Relaxed structures: P-3m1 SrZn2P2(10-11) on Pmc21 ScAlN2(010) [wurtzite (10-10)]

2 cells of SrZn2P2(10-11) on 4 of ScAlN2(010), with [2-1-1-3] along [20-1]; the film is strained by +3.1% and −1.2% in the plane and −0.1% along its normal. The learned potential PET-MAD placed the film on the substrate, for up to three pairs of terminations. DFT then relaxed up to 6 Å on each side of the interface, with the rest of the substrate held and the rest of the film rigid, and the same atoms of each slab alone.

The interface (32 Al, 64 N, 28 P, 32 Sc, 14 Sr and 28 Zn atoms), relaxed in r2SCAN+rVV10:
198
Lattice="6.6435 4.9339 0 -6.6435 4.9339 0 0 0 57.6" pbc="T T F"
N -3.328 2.862 7.08
N -0.006 2.862 7.08
N 3.315 2.862 7.08
Sc -3.328 4.903 7.055
Sc -0.006 4.903 7.055
Sc 3.316 4.903 7.055
N -0.006 7.796 7.08
Sc -0.006 9.837 7.055
Al -1.667 2.433 7.917
Al 1.654 2.433 7.917
Al -1.668 7.367 7.917
Al 1.654 7.367 7.917
N -4.989 5.445 8.062
N -1.667 5.445 8.062
N 1.654 5.445 8.062
N 4.976 5.445 8.062
N -1.666 2.97 9.731
N 1.655 2.97 9.731
N -1.666 7.904 9.731
N 1.655 7.904 9.731
Al -4.988 4.844 9.851
Al -1.666 4.844 9.851
Al 1.656 4.844 9.851
Al 4.978 4.844 9.851
N -0.005 0.309 10.756
Sc -3.325 2.473 10.803
Sc -0.004 2.473 10.803
Sc 3.318 2.473 10.803
N -3.326 5.243 10.756
N -0.005 5.243 10.756
N 3.317 5.243 10.756
Sc -0.004 7.407 10.803
Sc 0 0.003 12.873
N -3.322 2.775 12.921
N 0 2.775 12.921
N 3.322 2.775 12.921
Sc -3.322 4.937 12.873
Sc 0 4.937 12.873
Sc 3.322 4.937 12.873
N 0 7.709 12.921
Al -1.661 2.375 13.848
Al 1.661 2.375 13.848
Al -1.661 7.309 13.848
Al 1.661 7.309 13.848
N -4.983 5.431 13.967
N -1.661 5.431 13.967
N 1.661 5.431 13.967
N 4.983 5.431 13.967
N -1.661 2.964 15.619
N 1.661 2.964 15.619
N -1.661 7.897 15.619
N 1.661 7.897 15.619
Al -4.983 4.842 15.738
Al -1.661 4.842 15.738
Al 1.661 4.842 15.738
Al 4.983 4.842 15.738
N 0 0.308 16.665
Sc -3.322 2.47 16.713
Sc 0 2.47 16.713
Sc 3.322 2.47 16.713
N -3.322 5.242 16.665
N 0 5.242 16.665
N 3.322 5.242 16.665
Sc 0 7.404 16.713
Sc 0 0.003 18.788
N -3.322 2.775 18.836
N 0 2.775 18.836
N 3.322 2.775 18.836
Sc -3.322 4.937 18.788
Sc 0 4.937 18.788
Sc 3.322 4.937 18.788
N 0 7.709 18.836
Al -1.661 2.375 19.763
Al 1.661 2.375 19.763
Al -1.661 7.309 19.763
Al 1.661 7.309 19.763
N -4.983 5.431 19.882
N -1.661 5.431 19.882
N 1.661 5.431 19.882
N 4.983 5.431 19.882
N -1.661 2.964 21.535
N 1.661 2.964 21.535
N -1.661 7.897 21.535
N 1.661 7.897 21.535
Al -4.983 4.842 21.653
Al -1.661 4.842 21.653
Al 1.661 4.842 21.653
Al 4.983 4.842 21.653
N 0 0.308 22.581
Sc -3.322 2.47 22.628
Sc 0 2.47 22.628
Sc 3.322 2.47 22.628
N -3.322 5.242 22.581
N 0 5.242 22.581
N 3.322 5.242 22.581
Sc 0 7.404 22.628
N -3.338 2.776 24.747
Sc -6.627 4.941 24.692
Sc -3.334 4.934 24.69
Sc 0.012 4.923 24.682
Sc 3.304 4.935 24.695
N 0.02 7.716 24.739
N 0.005 2.774 24.758
N 3.312 2.782 24.755
Al -1.644 7.301 25.626
Al -1.678 2.375 25.653
Al 1.659 2.386 25.712
N -1.653 5.423 25.723
N 4.982 5.434 25.732
Al 1.662 7.288 25.693
N -4.978 5.441 25.797
N 1.647 5.406 25.806
N -1.681 2.961 27.441
N -1.627 7.891 27.396
N 1.643 2.952 27.545
Al 4.969 4.849 27.488
Al -1.635 4.87 27.5
N 1.67 7.879 27.48
Al -4.946 4.846 27.569
Al 1.602 4.871 27.614
N 3.326 5.374 28.33
N -0.011 0.276 28.383
N -3.257 5.269 28.419
Sc -0.083 2.378 28.508
N -0.069 5.316 28.49
Sc -3.228 7.33 28.47
Sc -3.338 2.612 28.626
Sc -0.009 7.408 28.572
Zn 3.48 5.057 30.191
Zn -0.142 9.707 30.374
Sr -1.463 4.872 30.784
P -1.277 1.837 31.041
P -4.607 3.948 31.042
P -1.921 7.89 30.961
Sr 1.787 2.019 31.503
P 1.622 4.97 31.654
Zn 1.243 7.145 32.327
Zn 3.869 4.715 32.535
Zn -0.996 2.016 33.446
Zn -4.242 4.375 33.465
P 1.395 1.536 34.309
P -1.934 4.072 34.26
Sr -2.117 7.038 34.431
Sr 1.099 4.553 34.521
P 4.337 5.161 34.725
P 0.927 7.555 34.685
Zn 3.279 7.287 35.407
Zn 0.013 9.691 35.409
Zn 1.683 1.901 36.701
Zn -1.639 4.368 36.701
P 0.73 4.034 37.448
P -2.592 6.501 37.448
Sr 3.804 4.581 37.629
Sr 0.482 7.048 37.629
P 0.233 0.197 37.811
P -3.088 2.664 37.811
Zn -0.722 2.33 38.558
Zn -4.044 4.797 38.558
Zn 1.011 4.359 39.851
Zn -2.311 6.826 39.851
P 3.379 4.024 40.599
P 0.058 6.491 40.599
Sr 3.132 7.039 40.779
Sr -0.19 9.506 40.779
P -0.438 2.654 40.962
P -3.76 5.121 40.962
Zn 1.927 2.321 41.708
Zn -1.394 4.788 41.708
Zn 3.661 4.35 43.002
Zn 0.34 6.817 43.002
P 2.708 6.482 43.749
P -0.614 8.949 43.749
Sr -0.861 2.096 43.93
Sr -4.183 4.563 43.93
P 2.212 2.645 44.112
P -1.11 5.112 44.112
Zn 1.256 4.779 44.859
Zn -2.066 7.246 44.859
Zn 2.989 6.807 46.152
Zn -0.332 9.274 46.152
P -1.3 1.547 46.853
P -4.622 4.014 46.853
Sr 1.77 2.105 47.058
Sr -1.552 4.572 47.058
P 1.52 5.115 47.281
P -1.802 7.581 47.281
Zn 3.898 4.789 47.995
Zn 0.576 7.256 47.995
Zn -0.959 2.024 49.186
Zn -4.281 4.491 49.186
P 1.356 1.603 50.062
P -1.966 4.07 50.062
Sr 1.102 4.59 50.273
Sr -2.219 7.057 50.273
P 4.169 5.117 50.418
P 0.848 7.584 50.418
Zn 3.215 7.262 50.586
Zn -0.106 9.729 50.586

The strained slab of P-3m1 SrZn2P2(10-11) alone (28 P, 14 Sr and 28 Zn atoms), relaxed in r2SCAN+rVV10:
70
Lattice="6.6435 4.9339 0 -6.6435 4.9339 0 0 0 33.6" pbc="T T F"
Zn 3.049 6.804 7.018
Zn -0.273 9.271 7.017
P -1.226 1.547 7.158
P -4.548 4.014 7.158
Sr 1.822 2.06 7.29
Sr -1.5 4.527 7.29
P 1.586 5.056 7.508
P -1.736 7.522 7.508
Zn 3.876 4.614 8.385
Zn 0.554 7.081 8.385
Zn -0.945 1.881 9.573
Zn -4.266 4.348 9.573
P 1.411 1.536 10.301
P -1.911 4.003 10.301
Sr 1.157 4.541 10.514
Sr -2.164 7.008 10.514
P 4.245 5.107 10.714
P 0.924 7.574 10.714
Zn 3.268 7.226 11.431
Zn -0.054 9.693 11.431
Zn 1.674 1.887 12.72
Zn -1.648 4.354 12.72
P 0.72 4.019 13.468
P -2.601 6.486 13.468
Sr 3.795 4.567 13.648
Sr 0.473 7.034 13.648
P 0.224 0.182 13.831
P -3.098 2.649 13.831
Zn -0.732 2.316 14.578
Zn -4.053 4.783 14.578
Zn 1.002 4.345 15.871
Zn -2.32 6.811 15.871
P 3.37 4.01 16.618
P 0.049 6.477 16.618
Sr 3.123 7.025 16.799
Sr -0.199 9.492 16.799
P -0.448 2.64 16.981
P -3.769 5.107 16.981
Zn 1.918 2.307 17.728
Zn -1.403 4.774 17.728
Zn 3.652 4.335 19.021
Zn 0.33 6.802 19.021
P 2.699 6.468 19.769
P -0.623 8.935 19.769
Sr -0.871 2.082 19.949
Sr -4.192 4.549 19.949
P 2.202 2.631 20.132
P -1.119 5.098 20.132
Zn 1.246 4.765 20.879
Zn -2.075 7.232 20.879
Zn 2.98 6.793 22.172
Zn -0.342 9.26 22.172
P -1.309 1.532 22.872
P -4.631 3.999 22.872
Sr 1.761 2.091 23.078
Sr -1.561 4.558 23.078
P 1.511 5.1 23.3
P -1.811 7.567 23.3
Zn 3.889 4.774 24.015
Zn 0.567 7.241 24.015
Zn -0.968 2.009 25.205
Zn -4.29 4.476 25.205
P 1.346 1.589 26.082
P -1.975 4.056 26.082
Sr 1.093 4.575 26.293
Sr -2.228 7.043 26.293
P 4.16 5.103 26.438
P 0.838 7.57 26.438
Zn 3.206 7.248 26.606
Zn -0.116 9.715 26.606
